Relaxed structures from a DFT study of Gd in place of Hf at the head-to-tail 90° domain wall on (011) in polar orthorhombic (Pca21) HfO2

They can include metastable forms and reference structures, such as a clean host or a free molecule. Learned potentials proposed many of the starting structures, and made any amorphous part.

The defect with the wall at one place (GdHf87O176, charge -1), relaxed in r2SCAN+rVV10:
264
Lattice="7.1141 5.2312 0 0 10.4624 0 3.5564 -0.0795 39.3342" pbc="T T T"
O 1.437 3.362 0.289
O 1.437 8.594 0.289
O 4.854 3.728 0.758
O 1.61 6.046 0.81
O 4.854 8.959 0.758
O 1.611 11.277 0.81
Hf 6.672 7.959 0.853
Hf 6.672 13.19 0.853
Hf 3.157 2.462 0.957
O 5.028 6.366 0.999
Hf 3.157 7.693 0.957
O 5.028 11.597 0.999
O 6.776 9.694 2.109
O 6.776 14.925 2.109
O 2.942 4.055 2.49
O 2.942 9.287 2.49
Hf 4.826 5.037 2.615
O 7.16 7.104 2.602
Hf 4.826 10.268 2.615
O 7.16 12.335 2.602
Hf 1.322 5.397 2.769
O 3.185 6.651 2.767
Hf 1.322 10.628 2.769
O 3.185 11.883 2.767
O 4.951 8.532 3.843
O 4.95 13.764 3.843
O 1.137 3.807 4.322
O 5.433 5.916 4.334
O 1.137 9.038 4.322
O 5.433 11.147 4.335
Hf 2.992 2.776 4.403
Hf 2.992 8.007 4.403
O 1.411 1.21 4.61
O 1.411 6.441 4.61
Hf 6.646 7.671 4.552
Hf 6.646 12.903 4.552
O 3.171 4.527 5.595
O 3.171 9.759 5.595
O 3.671 7.146 6.098
O 6.445 9.237 6.099
O 3.671 12.378 6.099
O 6.444 14.468 6.099
Hf 1.192 5.047 6.19
Hf 1.192 10.278 6.19
Hf 4.859 5.389 6.315
Hf 4.859 10.62 6.316
O 6.724 6.611 6.39
O 6.724 11.842 6.391
O 1.383 3.291 7.368
O 1.383 8.523 7.367
O 4.651 3.827 7.873
O 1.895 5.909 7.875
O 4.651 9.057 7.871
O 1.896 11.14 7.876
Hf 6.51 8.007 7.968
Hf 6.51 13.239 7.969
Hf 3.075 2.438 8.094
Hf 3.074 7.669 8.094
O 4.931 6.449 8.164
O 4.93 11.679 8.165
O 6.711 4.538 9.134
O 6.71 9.767 9.132
O 2.865 9.23 9.649
O 7.219 12.379 9.649
O 2.865 4.003 9.65
Hf 4.724 5.056 9.744
O 7.217 7.146 9.651
Hf 4.722 10.284 9.743
Hf 1.283 5.39 9.872
O 3.142 6.61 9.942
Hf 1.288 10.619 9.87
O 3.141 11.843 9.944
O 4.918 3.298 10.91
O 4.922 8.521 10.911
O 1.08 3.83 11.417
O 5.424 5.913 11.429
O 1.08 9.055 11.413
O 5.433 11.141 11.418
Hf 2.933 2.777 11.52
Hf 2.936 7.998 11.524
Hf 6.612 7.673 11.649
O 1.353 1.22 11.72
O 1.354 6.45 11.719
Hf 6.606 12.907 11.653
O 3.129 4.512 12.748
O 3.133 9.741 12.71
O 3.661 1.912 13.184
O 6.414 4.002 13.19
O 3.627 7.126 13.208
O 6.415 9.242 13.187
Hf 8.257 10.302 13.307
Hf 8.261 15.515 13.292
Hf 4.836 5.369 13.444
Hf 4.827 10.608 13.431
O 6.657 6.612 13.495
O 6.656 11.85 13.485
O 1.316 3.325 14.49
O 8.422 13.779 14.504
O 1.838 0.721 14.925
O 4.736 3.778 14.989
O 1.708 5.979 14.999
O 4.702 9.025 14.979
Hf 6.496 7.975 15.079
Hf 6.508 13.168 15.126
Hf 3.05 2.48 15.173
Hf 3.034 7.7 15.203
O 4.859 6.394 15.297
O 4.901 11.629 15.274
O 2.892 4.112 16.546
O 2.861 9.332 16.542
O 6.682 4.358 16.569
O 7.156 6.956 16.646
O 6.669 9.587 16.593
O 7.048 12.239 16.85
Hf 4.663 5.038 16.908
Hf 4.641 10.292 16.906
O 3.047 1.475 16.984
Hf 8.426 5.349 16.97
O 2.98 6.693 17.022
Hf 8.409 10.577 17.049
O 4.871 3.349 18.165
O 4.701 8.649 18.154
O 8.719 9.012 18.649
O 8.58 14.133 18.636
O 4.766 6.034 18.692
Gd 6.718 7.878 18.674
O 4.79 11.273 18.701
O 8.524 6.268 18.844
Hf 6.744 13.133 18.751
Hf 3.171 2.406 18.862
Hf 3.122 7.644 18.866
O 8.366 11.568 18.919
O 6.67 4.408 20.002
O 6.696 9.686 20.143
O 3.416 3.981 20.448
O 3.373 9.243 20.432
Hf 8.611 5.002 20.508
Hf 8.637 10.207 20.52
O 6.257 12.328 20.533
O 6.302 6.977 20.629
O 3.141 1.379 20.68
Hf 5.019 5.361 20.684
O 3.153 6.593 20.67
Hf 5.015 10.583 20.667
O 8.513 8.496 21.809
O 8.492 13.726 21.764
Hf 3.358 2.727 22.312
O 5.211 3.771 22.272
O 8.058 5.861 22.277
Hf 3.336 7.953 22.315
O 5.18 8.978 22.275
O 8.049 11.12 22.268
Hf 6.807 7.615 22.46
O 4.919 11.612 22.528
Hf 6.811 12.852 22.46
O 4.868 6.382 22.572
O 3.168 4.455 23.568
O 3.164 9.685 23.562
O 2.685 1.858 24.04
O 7.009 3.955 24.048
O 2.652 7.106 24.043
Hf 5.148 4.998 24.108
O 6.995 9.201 24.054
Hf 5.14 10.227 24.1
Hf 8.596 5.34 24.228
Hf 8.591 10.573 24.218
O 6.721 6.566 24.316
O 6.712 11.8 24.317
O 4.958 3.252 25.335
O 4.954 8.483 25.334
O 4.445 5.862 25.818
O 8.79 9.001 25.826
O 4.447 11.089 25.818
O 8.791 14.235 25.833
Hf 6.938 7.957 25.882
Hf 6.941 13.184 25.882
Hf 3.26 2.387 26
Hf 3.258 7.619 26.001
O 8.508 6.391 26.097
O 8.505 11.617 26.095
O 6.739 4.476 27.1
O 6.74 9.704 27.105
O 3.465 3.954 27.601
O 6.236 7.096 27.593
O 3.464 9.185 27.603
O 6.236 12.326 27.594
Hf 8.726 5.005 27.66
Hf 8.726 10.234 27.658
Hf 5.045 5.341 27.779
Hf 5.046 10.572 27.779
O 3.18 1.339 27.873
O 3.178 6.57 27.873
O 8.526 8.483 28.877
O 8.525 13.715 28.876
Hf 3.399 2.724 29.437
O 5.252 3.775 29.375
O 8.02 5.863 29.37
Hf 3.399 7.955 29.437
O 5.251 9.005 29.376
O 8.021 11.094 29.369
O 4.967 6.391 29.648
Hf 6.832 7.62 29.558
O 4.967 11.622 29.649
Hf 6.832 12.85 29.558
O 3.199 4.475 30.65
O 3.198 9.707 30.65
O 9.81 7.096 31.144
O 9.81 12.327 31.145
O 7.035 3.956 31.153
Hf 5.184 5.007 31.214
O 7.035 9.188 31.152
Hf 5.184 10.238 31.214
Hf 8.62 5.341 31.336
Hf 8.62 10.572 31.336
O 6.755 6.571 31.426
O 6.756 11.801 31.426
O 4.989 3.259 32.435
O 4.989 8.491 32.435
O 4.485 5.866 32.918
O 8.815 9.004 32.92
O 4.485 11.097 32.918
O 8.815 14.235 32.92
Hf 6.972 7.951 32.994
Hf 6.972 13.182 32.995
Hf 3.293 2.396 33.116
Hf 3.294 7.628 33.116
O 8.543 6.39 33.203
O 8.543 11.621 33.203
O 6.779 4.444 34.263
O 6.779 9.675 34.263
O 3.474 3.963 34.695
O 6.277 7.073 34.69
O 3.474 9.194 34.695
O 6.277 12.304 34.69
Hf 8.762 5.017 34.776
Hf 8.762 10.248 34.775
Hf 5.067 5.323 34.897
Hf 5.068 10.554 34.897
O 3.238 1.352 34.97
O 3.238 6.583 34.97
O 8.588 8.524 36.035
O 8.588 13.756 36.035
O 5.172 3.726 36.476
O 8.166 5.935 36.466
O 5.172 8.958 36.477
O 8.166 11.166 36.466
Hf 3.397 2.67 36.585
Hf 3.398 7.901 36.584
Hf 6.854 7.671 36.651
Hf 6.854 12.902 36.651
O 5.008 6.337 36.758
O 5.008 11.568 36.759
O 10.315 9.558 38.049
O 10.315 14.79 38.049
O 6.983 4.06 38.097
O 6.983 9.291 38.097
O 9.965 6.967 38.308
O 9.965 12.198 38.309
Hf 5.208 5.006 38.366
Hf 5.208 10.237 38.366
Hf 8.587 5.318 38.468
O 6.887 6.674 38.455
Hf 8.587 10.549 38.467
O 6.887 11.906 38.455

The defect with the wall at one place (GdHf87O176, charge -1), relaxed in r2SCAN+rVV10:
264
Lattice="7.1141 5.2312 0 0 10.4624 0 3.5564 -0.0795 39.3342" pbc="T T T"
O 1.442 3.361 0.301
O 1.442 8.592 0.301
O 4.859 3.722 0.769
O 1.616 6.043 0.821
O 4.859 8.954 0.769
O 1.616 11.274 0.821
Hf 6.678 7.954 0.864
Hf 6.678 13.185 0.864
Hf 3.162 2.458 0.967
O 5.034 6.36 1.008
Hf 3.162 7.689 0.967
O 5.034 11.591 1.008
O 6.783 9.687 2.123
O 6.783 14.918 2.123
O 2.95 4.048 2.504
O 2.95 9.28 2.504
Hf 4.833 5.03 2.625
O 7.167 7.097 2.614
Hf 4.833 10.262 2.625
O 7.167 12.328 2.614
Hf 1.33 5.39 2.779
O 3.193 6.645 2.778
Hf 1.33 10.621 2.779
O 3.193 11.876 2.778
O 4.96 8.525 3.856
O 4.96 13.756 3.857
O 1.147 3.797 4.337
O 5.442 5.906 4.348
O 1.148 9.028 4.337
O 5.442 11.137 4.348
Hf 3.002 2.766 4.416
Hf 3.002 7.997 4.416
O 1.421 1.198 4.623
O 1.421 6.43 4.623
Hf 6.655 7.661 4.563
Hf 6.655 12.892 4.564
O 3.183 4.515 5.611
O 3.183 9.747 5.611
O 3.683 7.135 6.114
O 6.456 9.224 6.115
O 3.683 12.366 6.114
O 6.456 14.456 6.115
Hf 1.203 5.034 6.202
Hf 1.204 10.266 6.203
Hf 4.872 5.377 6.329
Hf 4.872 10.608 6.329
O 6.737 6.599 6.404
O 6.736 11.83 6.404
O 1.397 3.277 7.382
O 1.397 8.509 7.382
O 4.664 3.813 7.89
O 1.91 5.894 7.891
O 4.664 9.044 7.89
O 1.91 11.125 7.892
Hf 6.524 7.993 7.984
Hf 6.524 13.225 7.985
Hf 3.088 2.422 8.108
Hf 3.088 7.653 8.108
O 4.947 6.432 8.181
O 4.946 11.663 8.181
O 6.727 4.524 9.149
O 6.726 9.754 9.148
O 2.876 3.981 9.666
O 7.239 7.132 9.668
O 2.878 9.21 9.667
O 7.238 12.364 9.667
Hf 4.737 5.034 9.76
Hf 4.736 10.265 9.76
Hf 1.301 5.375 9.885
Hf 1.304 10.604 9.886
O 3.162 6.592 9.959
O 3.161 11.824 9.96
O 4.942 3.27 10.916
O 4.945 8.498 10.919
O 1.086 3.815 11.439
O 5.454 5.889 11.445
O 1.089 9.042 11.439
O 5.457 11.119 11.442
Hf 2.95 2.761 11.536
Hf 2.953 7.986 11.539
O 1.375 1.201 11.737
O 1.375 6.434 11.735
Hf 6.631 7.646 11.664
Hf 6.628 12.88 11.668
O 3.158 4.527 12.69
O 3.16 9.748 12.683
O 3.679 1.906 13.21
O 6.413 3.974 13.219
O 3.67 7.131 13.226
O 6.415 9.211 13.222
Hf 8.282 10.269 13.311
Hf 8.283 15.486 13.309
Hf 4.837 10.606 13.445
Hf 4.843 5.369 13.451
O 6.701 6.579 13.516
O 6.699 11.815 13.513
O 1.37 3.272 14.454
O 1.356 8.488 14.462
O 1.938 0.628 14.964
O 4.633 3.803 14.986
O 1.862 5.881 15.005
O 4.633 9.049 15.007
Hf 6.495 7.986 15.076
Hf 6.488 13.209 15.1
Hf 3.05 2.413 15.219
Hf 3.042 7.649 15.233
O 4.908 6.432 15.311
O 4.925 11.662 15.29
O 6.678 4.474 16.324
O 6.677 9.664 16.396
O 7.303 7.066 16.645
O 2.801 9.195 16.728
O 2.851 3.963 16.756
O 7.192 12.333 16.783
Hf 4.682 5.025 16.881
Hf 4.669 10.265 16.88
Hf 8.397 5.349 16.999
Hf 8.39 10.591 17.035
O 3.133 1.353 17.067
O 3.083 6.595 17.081
O 4.871 3.267 18.081
O 4.712 8.624 18.138
O 5.203 5.857 18.606
O 8.377 9.118 18.632
O 5.369 11.137 18.581
O 8.234 14.256 18.591
Hf 2.95 2.703 18.693
Gd 6.593 7.729 18.739
Hf 2.897 7.953 18.712
Hf 6.59 12.909 18.785
O 8.544 6.354 18.873
O 8.425 11.646 18.882
O 3.142 4.32 20.244
O 3.111 9.598 20.171
O 6.436 4.008 20.271
O 3.599 1.806 20.388
O 3.476 7.002 20.418
Hf 8.224 5.054 20.489
O 6.511 9.312 20.455
Hf 8.282 10.31 20.511
Hf 4.851 5.322 20.613
Hf 4.853 10.556 20.584
O 6.601 11.901 20.604
O 6.625 6.553 20.703
O 8.455 8.62 21.842
O 8.422 13.855 21.808
O 8.641 6.085 22.21
Hf 3.162 2.61 22.303
O 4.996 3.66 22.275
Hf 3.139 7.844 22.334
Hf 6.665 7.778 22.328
O 4.936 8.888 22.255
O 8.463 11.333 22.265
O 4.858 11.511 22.441
Hf 6.689 12.933 22.377
O 4.78 6.306 22.468
O 3.099 4.36 23.656
O 3.095 9.571 23.681
O 6.925 4.088 23.965
O 6.894 9.33 23.963
O 2.853 1.78 24.122
Hf 5.023 5.007 24.07
O 6.762 6.697 24.117
O 2.776 7.019 24.131
Hf 5.003 10.249 24.088
Hf 8.573 5.389 24.171
Hf 8.56 10.593 24.215
O 6.727 11.915 24.187
O 4.952 3.296 25.379
O 4.947 8.515 25.364
O 4.533 5.913 25.825
Hf 6.888 7.958 25.839
O 8.731 8.979 25.806
O 4.523 11.134 25.847
O 8.735 14.216 25.824
Hf 6.897 13.202 25.859
Hf 3.254 2.415 26.022
Hf 3.245 7.648 26.023
O 8.466 6.382 26.051
O 8.464 11.609 26.078
O 6.73 4.47 27.128
O 6.728 9.691 27.119
O 3.438 3.99 27.594
Hf 8.697 5.017 27.642
O 6.263 7.102 27.586
O 3.444 9.22 27.598
O 6.26 12.333 27.594
Hf 8.691 10.242 27.652
Hf 5.043 5.356 27.775
Hf 5.049 10.584 27.785
O 3.16 1.361 27.863
O 3.165 6.592 27.86
O 8.522 8.503 28.894
O 8.524 13.737 28.892
Hf 3.385 2.738 29.439
O 5.237 3.779 29.375
O 8.023 5.877 29.369
Hf 3.385 7.97 29.438
O 5.239 9.01 29.378
O 8.022 11.109 29.37
O 4.962 6.399 29.639
Hf 6.828 7.631 29.552
O 4.961 11.632 29.645
Hf 6.828 12.867 29.555
O 3.195 4.484 30.661
O 3.197 9.714 30.663
O 9.814 7.103 31.148
O 9.814 12.334 31.147
O 7.026 3.972 31.155
Hf 5.177 5.019 31.212
O 7.027 9.202 31.156
Hf 5.178 10.25 31.215
Hf 8.614 5.35 31.334
Hf 8.614 10.581 31.337
O 6.75 6.585 31.423
O 6.752 11.816 31.424
O 4.987 3.272 32.444
O 4.987 8.503 32.446
O 4.489 5.877 32.922
O 8.811 9.009 32.924
O 4.49 11.108 32.923
O 8.81 14.239 32.923
Hf 6.967 7.958 32.996
Hf 6.966 13.19 32.997
Hf 3.292 2.405 33.119
Hf 3.291 7.636 33.118
O 8.541 6.395 33.203
O 8.541 11.626 33.204
O 6.778 4.448 34.273
O 6.779 9.679 34.273
O 3.472 3.97 34.7
O 6.281 7.077 34.696
O 3.472 9.202 34.7
O 6.281 12.308 34.696
Hf 8.761 5.023 34.778
Hf 8.761 10.254 34.779
Hf 5.067 5.328 34.9
Hf 5.067 10.559 34.901
O 3.238 1.359 34.973
O 3.238 6.59 34.973
O 8.589 8.531 36.045
O 8.589 13.762 36.045
O 5.172 3.727 36.484
O 8.172 5.94 36.474
O 5.172 8.959 36.484
O 8.172 11.171 36.474
Hf 3.397 2.672 36.591
Hf 3.397 7.903 36.591
Hf 6.856 7.673 36.656
Hf 6.856 12.905 36.657
O 5.009 6.337 36.764
O 5.01 11.568 36.765
O 6.986 4.062 38.105
O 6.986 9.293 38.105
O 10.319 9.559 38.059
O 10.319 14.79 38.059
O 9.97 6.968 38.317
O 9.97 12.199 38.317
Hf 5.21 5.006 38.372
Hf 5.21 10.237 38.372
Hf 8.59 5.318 38.473
O 6.89 6.676 38.463
Hf 8.59 10.549 38.473
O 6.89 11.907 38.463

The defect with the wall at one place (GdHf87O176, charge -1), relaxed in r2SCAN+rVV10:
264
Lattice="7.1141 5.2312 0 0 10.4624 0 3.5564 -0.0795 39.3342" pbc="T T T"
O 1.426 3.361 0.298
O 1.426 8.592 0.297
O 4.842 3.726 0.765
O 1.605 6.042 0.82
O 4.842 8.957 0.765
O 1.605 11.273 0.82
Hf 6.661 7.957 0.863
Hf 6.661 13.188 0.863
Hf 3.145 2.458 0.967
O 5.018 6.363 1.007
Hf 3.145 7.689 0.967
O 5.018 11.594 1.007
O 6.767 9.691 2.119
O 6.767 14.922 2.119
O 2.934 4.049 2.502
O 2.934 9.28 2.501
Hf 4.817 5.032 2.624
O 7.154 7.1 2.611
Hf 4.817 10.264 2.624
O 7.154 12.332 2.611
Hf 1.315 5.391 2.779
O 3.178 6.645 2.778
Hf 1.315 10.623 2.779
O 3.179 11.876 2.778
O 4.946 8.526 3.852
O 4.946 13.757 3.852
O 1.133 3.8 4.334
O 5.43 5.908 4.345
O 1.133 9.031 4.334
O 5.43 11.139 4.346
Hf 2.988 2.768 4.416
Hf 2.988 8 4.416
O 1.407 1.202 4.621
O 1.407 6.433 4.621
Hf 6.641 7.664 4.563
Hf 6.641 12.895 4.563
O 3.169 4.519 5.607
O 3.169 9.751 5.607
O 3.671 7.138 6.111
O 6.442 9.227 6.112
O 3.671 12.37 6.112
O 6.442 14.458 6.112
Hf 1.19 5.038 6.202
Hf 1.19 10.269 6.202
Hf 4.858 5.38 6.328
Hf 4.858 10.611 6.328
O 6.723 6.602 6.402
O 6.723 11.833 6.403
O 1.384 3.28 7.378
O 1.384 8.511 7.378
O 4.651 3.817 7.887
O 1.899 5.897 7.888
O 4.651 9.048 7.887
O 1.899 11.128 7.889
Hf 6.511 7.997 7.983
Hf 6.511 13.229 7.983
Hf 3.075 2.425 8.108
Hf 3.075 7.657 8.107
O 4.934 6.437 8.179
O 4.933 11.668 8.18
O 6.715 4.529 9.145
O 6.714 9.759 9.143
O 2.863 3.984 9.662
O 7.229 7.137 9.665
O 2.865 9.213 9.663
O 7.229 12.369 9.663
Hf 4.725 5.038 9.759
Hf 4.724 10.268 9.759
Hf 1.29 5.379 9.884
Hf 1.292 10.608 9.886
O 3.15 6.595 9.957
O 3.149 11.828 9.958
O 4.931 3.273 10.911
O 4.934 8.501 10.913
O 1.074 3.821 11.436
O 5.445 5.893 11.442
O 1.076 9.048 11.435
O 5.448 11.123 11.437
Hf 2.938 2.767 11.534
Hf 2.942 7.991 11.538
O 1.363 1.207 11.735
O 1.365 6.44 11.733
Hf 6.62 7.65 11.663
Hf 6.617 12.885 11.665
O 3.148 4.534 12.683
O 3.149 9.758 12.673
O 3.671 1.913 13.206
O 6.401 3.976 13.216
O 3.664 7.139 13.222
O 6.401 9.213 13.217
Hf 8.27 10.272 13.309
Hf 8.271 15.49 13.309
Hf 4.834 5.376 13.449
Hf 4.827 10.613 13.441
O 6.692 6.585 13.514
O 6.691 11.818 13.509
O 1.364 3.274 14.443
O 1.352 8.486 14.447
O 1.932 0.633 14.962
O 4.618 3.813 14.985
O 1.863 5.885 15
O 4.608 9.062 15
Hf 6.481 7.999 15.075
Hf 6.48 13.217 15.095
Hf 3.041 2.415 15.215
Hf 3.037 7.651 15.231
O 4.902 6.441 15.306
O 4.916 11.674 15.284
O 6.678 4.499 16.273
O 6.675 9.709 16.329
O 7.302 7.097 16.646
O 2.766 9.198 16.734
O 2.84 3.963 16.765
O 7.195 12.353 16.786
Hf 4.685 5.024 16.873
Hf 4.662 10.269 16.869
Hf 8.377 5.374 16.994
Hf 8.38 10.605 17.023
O 3.132 1.352 17.065
O 3.092 6.583 17.079
O 4.886 3.243 18.042
O 4.728 8.566 18.017
O 5.302 5.802 18.597
O 8.298 9.137 18.601
O 5.412 11.1 18.583
O 8.161 14.286 18.585
Hf 2.926 2.745 18.666
Hf 2.883 7.997 18.67
Gd 6.569 7.715 18.761
Hf 6.581 12.888 18.789
O 8.536 6.395 18.868
O 8.44 11.681 18.88
O 3.131 4.429 20.028
O 3.107 9.693 19.96
O 3.645 1.885 20.367
O 6.399 3.966 20.36
O 3.596 7.104 20.371
Hf 8.229 5.058 20.45
O 6.444 9.3 20.486
Hf 8.266 10.298 20.464
Hf 4.83 5.352 20.592
Hf 4.815 10.592 20.583
O 6.65 11.869 20.642
O 6.678 6.535 20.756
O 8.412 13.813 21.747
O 8.423 8.557 21.751
O 8.91 5.952 22.15
O 4.746 3.762 22.204
O 4.7 8.996 22.184
O 8.821 11.216 22.175
Hf 3.05 2.483 22.322
Hf 3.035 7.707 22.341
Hf 6.49 7.943 22.261
Hf 6.503 13.156 22.263
O 4.898 11.597 22.447
O 4.846 6.384 22.464
O 2.915 4.094 23.81
O 6.698 4.359 23.777
O 2.915 9.305 23.846
O 6.684 9.583 23.786
O 7.051 7.004 23.989
O 7.034 12.233 24.008
O 3.026 1.485 24.144
Hf 4.691 5.047 24.054
Hf 8.428 5.359 24.128
Hf 4.686 10.28 24.054
O 2.999 6.708 24.16
Hf 8.416 10.582 24.157
O 4.897 3.341 25.355
O 4.9 8.57 25.353
O 4.76 6.026 25.835
O 8.594 8.911 25.807
O 4.747 11.249 25.84
O 8.588 14.14 25.822
Hf 6.776 7.91 25.862
Hf 6.775 13.146 25.872
Hf 3.178 2.429 25.965
O 8.427 6.312 26.01
Hf 3.174 7.671 25.962
O 8.411 11.545 26.027
O 6.676 4.412 27.173
O 6.678 9.64 27.168
O 3.389 4.029 27.538
O 3.388 9.263 27.541
Hf 8.622 5.006 27.632
O 6.321 7.057 27.636
Hf 8.623 10.234 27.636
O 6.308 12.29 27.64
O 3.15 1.398 27.788
Hf 5.016 5.363 27.778
O 3.152 6.63 27.784
Hf 5.018 10.589 27.782
O 8.507 8.509 28.909
O 8.505 13.741 28.908
Hf 3.348 2.734 29.423
O 5.196 3.761 29.371
O 8.039 5.885 29.378
Hf 3.347 7.966 29.421
O 5.197 8.992 29.369
O 8.038 11.117 29.376
O 4.926 6.393 29.633
Hf 6.811 7.635 29.569
O 4.925 11.623 29.637
Hf 6.809 12.869 29.57
O 3.175 4.473 30.663
O 3.175 9.703 30.665
O 9.805 7.1 31.143
O 9.805 12.331 31.142
O 7.001 3.977 31.152
Hf 5.147 5.014 31.211
O 7.001 9.208 31.151
Hf 5.148 10.244 31.212
Hf 8.599 5.348 31.335
Hf 8.599 10.579 31.335
O 6.728 6.583 31.421
O 6.729 11.815 31.421
O 4.969 3.272 32.448
O 4.97 8.503 32.449
O 4.47 5.875 32.92
O 8.789 9.005 32.92
O 4.47 11.107 32.92
O 8.789 14.236 32.92
Hf 6.946 7.958 32.998
Hf 6.945 13.189 32.998
Hf 3.273 2.404 33.117
Hf 3.272 7.636 33.116
O 8.524 6.394 33.2
O 8.524 11.626 33.2
O 6.761 4.447 34.273
O 6.761 9.678 34.273
O 3.452 3.971 34.698
O 6.265 7.074 34.694
O 3.452 9.202 34.697
O 6.265 12.306 34.694
Hf 8.742 5.023 34.778
Hf 8.742 10.254 34.778
Hf 5.048 5.327 34.9
Hf 5.048 10.558 34.9
O 3.221 1.359 34.971
O 3.221 6.591 34.971
O 8.571 8.531 36.042
O 8.571 13.762 36.042
O 5.153 3.726 36.481
O 8.157 5.942 36.472
O 5.153 8.957 36.481
O 8.157 11.173 36.472
Hf 3.378 2.671 36.59
Hf 3.378 7.902 36.59
Hf 6.838 7.674 36.656
Hf 6.838 12.906 36.656
O 4.992 6.336 36.762
O 4.992 11.568 36.763
O 6.968 4.066 38.099
O 6.968 9.297 38.099
O 10.301 9.559 38.057
O 10.301 14.79 38.057
O 9.955 6.967 38.317
O 9.955 12.198 38.317
Hf 5.192 5.006 38.372
Hf 5.192 10.238 38.372
Hf 8.573 5.319 38.473
O 6.875 6.679 38.461
Hf 8.573 10.55 38.473
O 6.875 11.91 38.461
